Relaxed structures: F-43m GaSb(110) on R-3 Ba2BiSbO6(10-14)

2 cells of GaSb(110) on 1 of Ba2BiSbO6(10-14), with [001] along [1-210]; the film is strained by −0.7% and −1.1% in the plane and +0.6% along its normal. The learned potential PET-MAD placed the film on the substrate, for up to three pairs of terminations. DFT then relaxed up to 6 Å on each side of the interface, with the rest of the substrate held and the rest of the film rigid, and the same atoms of each slab alone.

The interface (12 Ba, 6 Bi, 22 Ga, 36 O and 28 Sb atoms), relaxed in r2SCAN+rVV10:
104
Lattice="6.0659 0 0 0 8.5422 0 0 0 56" pbc="T T F"
O 0.736 4.128 7.382
O 4.372 8.415 7.406
Bi 2.575 4.116 8.249
Ba 5.756 1.985 8.374
Ba 5.702 6.211 8.412
O 2.7 1.833 8.626
Sb 2.926 8.392 8.633
O 2.851 6.399 8.655
O 1.05 8.336 9.206
O 4.803 3.992 9.925
O 1.66 4.204 10.229
O 3.954 8.436 10.291
Sb 6.058 4.117 11.412
O 5.865 6.109 11.421
O 0.227 2.135 11.493
Ba 2.998 2.089 11.469
Ba 3.03 6.146 11.476
Bi 6.021 8.407 11.451
O 4.528 3.924 12.699
O 1.783 8.226 12.901
O 1.25 4.332 12.984
O 4.571 0.093 13.186
O 2.745 1.868 14.426
Ba 0 2.033 14.437
Bi 3.033 4.162 14.446
Sb 3.033 8.433 14.446
Ba 0 6.291 14.455
O 3.321 6.456 14.467
O 1.495 8.231 15.706
O 4.816 3.991 15.908
O 4.283 0.098 15.991
O 1.538 4.4 16.194
O 5.778 6.175 17.433
Ba 3.033 6.34 17.444
Ba 3.033 2.056 17.462
O 0.288 2.221 17.474
Sb 0 4.198 17.453
Bi 0 8.469 17.453
O 4.528 3.996 18.713
O 1.783 8.299 18.915
O 1.25 4.405 18.998
O 4.571 0.165 19.201
O 2.83 1.947 20.424
Ba 0.067 2.008 20.378
Ba 0.025 6.478 20.387
Bi 3.105 4.228 20.45
O 3.237 6.523 20.476
Sb 3.057 8.51 20.493
O 5.155 4.182 21.462
O 1.448 8.418 21.755
O 4.296 0.085 22.02
O 1.912 4.322 22.698
O 0.276 2.256 23.12
O 0.045 6.233 23.085
Sb 0.018 4.24 23.168
Bi 0.222 8.519 23.549
Ba 3.176 2.099 23.581
Ba 3.26 6.419 23.579
O 4.545 4.203 24.264
O 2.066 8.499 24.804
Sb 5.771 1.991 26.465
Sb 5.783 6.444 26.467
Ga 1.399 8.493 26.621
Ga 0.955 4.215 27.013
Sb 2.981 8.487 28.736
Ga 4.512 2.076 28.779
Sb 2.94 4.214 28.753
Ga 4.51 6.353 28.777
Ga 1.464 8.486 30.919
Sb 5.994 2.087 30.956
Ga 1.459 4.217 30.957
Sb 5.992 6.346 30.954
Ga 4.49 2.081 33.119
Sb 2.959 4.216 33.119
Ga 4.49 6.353 33.119
Sb 2.959 8.487 33.119
Sb 5.992 2.08 35.292
Ga 1.457 4.217 35.292
Sb 5.992 6.351 35.292
Ga 1.457 8.488 35.292
Ga 4.49 2.081 37.465
Sb 2.959 4.216 37.465
Ga 4.49 6.353 37.465
Sb 2.959 8.487 37.465
Sb 5.992 2.08 39.638
Ga 1.457 4.217 39.638
Sb 5.992 6.351 39.638
Ga 1.457 8.488 39.638
Ga 4.49 2.081 41.811
Sb 2.959 4.216 41.811
Ga 4.49 6.353 41.811
Sb 2.959 8.487 41.811
Sb 5.968 2.087 44.005
Ga 1.443 4.223 43.965
Sb 5.968 6.358 44.005
Ga 1.443 8.494 43.965
Sb 2.975 4.228 46.116
Sb 2.975 8.499 46.116
Ga 4.521 2.094 46.254
Ga 4.521 6.365 46.254
Ga 0.998 4.223 47.821
Ga 0.998 8.495 47.821
Sb 5.778 2.088 48.607
Sb 5.778 6.359 48.607

The strained slab of F-43m GaSb(110) alone (22 Ga and 22 Sb atoms), relaxed in r2SCAN+rVV10:
44
Lattice="6.0659 0 0 0 8.5422 0 0 0 35.84" pbc="T T F"
Sb 5.703 2.084 6.776
Sb 5.702 6.356 6.777
Ga 0.922 4.219 7.562
Ga 0.921 8.491 7.564
Ga 4.449 2.089 9.132
Ga 4.448 6.359 9.133
Sb 2.899 4.224 9.264
Sb 2.9 8.496 9.263
Sb 5.897 2.089 11.382
Ga 1.372 4.223 11.421
Sb 5.897 6.361 11.382
Ga 1.372 8.495 11.422
Ga 4.416 2.089 13.576
Sb 2.885 4.223 13.576
Ga 4.416 6.36 13.576
Sb 2.885 8.494 13.576
Sb 5.918 2.088 15.749
Ga 1.383 4.224 15.749
Sb 5.918 6.359 15.749
Ga 1.383 8.495 15.749
Ga 4.416 2.089 17.922
Sb 2.885 4.223 17.922
Ga 4.416 6.36 17.922
Sb 2.885 8.494 17.922
Sb 5.918 2.088 20.095
Ga 1.383 4.224 20.095
Sb 5.918 6.359 20.095
Ga 1.383 8.495 20.095
Ga 4.416 2.089 22.268
Sb 2.885 4.223 22.268
Ga 4.416 6.36 22.268
Sb 2.885 8.494 22.268
Ga 1.369 4.23 24.422
Ga 1.369 8.501 24.422
Sb 5.894 2.094 24.462
Sb 5.894 6.365 24.462
Sb 2.901 4.236 26.573
Sb 2.901 8.507 26.573
Ga 4.447 2.102 26.711
Ga 4.447 6.373 26.711
Ga 0.924 4.231 28.277
Ga 0.924 8.502 28.277
Sb 5.704 2.095 29.064
Sb 5.704 6.366 29.064

The interface (12 Ba, 6 Bi, 22 Ga, 36 O and 28 Sb atoms), relaxed in r2SCAN+rVV10:
104
Lattice="6.0659 0 0 0 8.5422 0 0 0 56" pbc="T T F"
O 5.396 4.119 7.337
O 1.695 8.339 7.381
Bi 3.547 4.129 8.18
Ba 0.396 2.036 8.42
Ba 0.324 6.267 8.422
O 3.193 1.845 8.612
O 3.432 6.407 8.603
Sb 3.156 8.389 8.596
O 5.016 8.485 9.213
O 4.513 4.008 10.098
O 1.39 4.275 10.105
O 2.099 8.314 10.232
Sb 6.047 4.146 11.448
Ba 3.041 2.074 11.451
O 0.227 2.156 11.471
Ba 3.047 6.1 11.452
O 5.822 6.135 11.49
Bi 0.089 8.407 11.48
O 4.528 3.924 12.733
O 1.783 8.226 12.936
O 1.25 4.332 13.018
O 4.571 0.093 13.221
O 2.745 1.868 14.46
Ba 0 2.033 14.471
Bi 3.033 4.162 14.481
Ba 0 6.291 14.49
O 3.321 6.456 14.501
Sb 3.033 8.433 14.481
O 1.495 8.231 15.74
O 4.816 3.991 15.943
O 4.283 0.098 16.026
O 1.538 4.4 16.228
Ba 3.033 2.056 17.497
O 0.288 2.221 17.508
Sb 0 4.198 17.488
O 5.778 6.175 17.467
Ba 3.033 6.34 17.478
Bi 0 8.469 17.488
O 4.528 3.996 18.747
O 1.783 8.299 18.95
O 1.25 4.405 19.032
O 4.571 0.165 19.235
Ba 6.064 6.422 20.446
O 2.728 1.931 20.483
Bi 3.006 4.227 20.467
O 3.286 6.524 20.479
Sb 3.041 8.499 20.494
Ba 6.04 2.06 20.586
O 1.565 8.316 21.853
O 4.352 0.207 21.993
O 1.442 4.465 22.14
O 4.548 3.899 22.228
O 5.522 6.336 22.978
Ba 2.976 2.022 23.376
O 0.344 2.219 23.405
Ba 2.954 6.434 23.378
Sb 6.056 4.226 23.483
Bi 5.992 8.314 23.627
O 3.965 0.051 24.907
O 1.167 7.022 25.218
Sb 4.313 4.588 26.365
Ga 0.147 6.49 26.588
Sb 4.559 0.066 26.793
Ga 5.605 2.46 27.042
Ga 2.807 0.21 28.798
Sb 1.45 2.458 28.829
Ga 3.113 4.54 28.753
Sb 1.419 6.546 28.882
Sb 4.426 0.234 30.939
Ga 5.987 2.357 31.002
Sb 4.463 4.483 31.01
Ga 5.958 6.63 31.017
Ga 2.954 0.225 33.162
Sb 1.423 2.359 33.161
Ga 2.954 4.496 33.162
Sb 1.423 6.631 33.161
Sb 4.455 0.224 35.334
Ga 5.987 2.361 35.335
Sb 4.455 4.495 35.334
Ga 5.987 6.632 35.335
Ga 2.954 0.225 37.508
Sb 1.423 2.359 37.507
Ga 2.954 4.496 37.508
Sb 1.423 6.631 37.507
Sb 4.455 0.224 39.68
Ga 5.987 2.361 39.681
Sb 4.455 4.495 39.68
Ga 5.987 6.632 39.681
Ga 2.954 0.225 41.853
Sb 1.423 2.359 41.853
Ga 2.954 4.496 41.853
Sb 1.423 6.631 41.853
Sb 4.432 0.231 44.047
Ga 5.972 2.366 44.008
Sb 4.432 4.502 44.047
Ga 5.972 6.638 44.008
Sb 1.438 2.372 46.158
Sb 1.438 6.643 46.158
Ga 2.984 0.238 46.297
Ga 2.984 4.509 46.297
Ga 5.527 2.367 47.863
Ga 5.527 6.638 47.863
Sb 4.241 0.232 48.65
Sb 4.241 4.503 48.65
